Relaxed crystal structures

Pd5Te (C2/m), relaxed in r2SCAN+rVV10:
{"group": "C2/m", "cell": {"a": 5.669, "b": 7.938, "c": 8.576, "beta": 96.66}, "sites": [["Pd", "4g", 0, 0.2003, 0], ["Pd", "4i", 0.2576, 0, 0.5137], ["Pd", "4i", 0.3305, 0, 0.8522], ["Pd", "8j", 0.0229, 0.2399, 0.6676], ["Te", "4i", 0.2336, 0, 0.208]]}

Pd5Te (C2/m), relaxed in r2SCAN+rVV10:
{"group": "C2/m", "cell": {"a": 4.817, "b": 8.606, "c": 4.772, "beta": 107.31}, "sites": [["Te", "2a", 0, 0, 0], ["Pd", "4g", 0, 0.3347, 0], ["Pd", "2d", 0, 0.5, 0.5], ["Pd", "4h", 0, 0.1667, 0.5]]}

In3Te2 (R-3m), relaxed in r2SCAN+rVV10:
{"group": "R-3m", "cell": {"a": 4.342, "c": 27.694}, "sites": [["In", "3a", 0, 0, 0], ["In", "6c", 0, 0, 0.2013], ["Te", "6c", 0, 0, 0.4031]]}

In3Te2 (P-3m1), relaxed in r2SCAN+rVV10:
{"group": "P-3m1", "cell": {"a": 4.254, "c": 10.071}, "sites": [["In", "1a", 0, 0, 0], ["In", "2d", "1/3", "2/3", 0.1981], ["Te", "2d", "1/3", "2/3", 0.6522]]}

Nb3Te2 (I4/mmm), relaxed in r2SCAN+rVV10:
{"group": "I4/mmm", "cell": {"a": 3.503, "c": 18.376}, "sites": [["Nb", "2a", 0, 0, 0], ["Nb", "4e", 0, 0, 0.4179], ["Te", "4e", 0, 0, 0.1623]]}

Pd8Te (I4/mmm), relaxed in r2SCAN+rVV10:
{"group": "I4/mmm", "cell": {"a": 8.282, "c": 4.028}, "sites": [["Pd", "8h", 0.3315, 0.3315, 0], ["Pd", "8i", 0.3343, 0, 0], ["Te", "2a", 0, 0, 0]]}
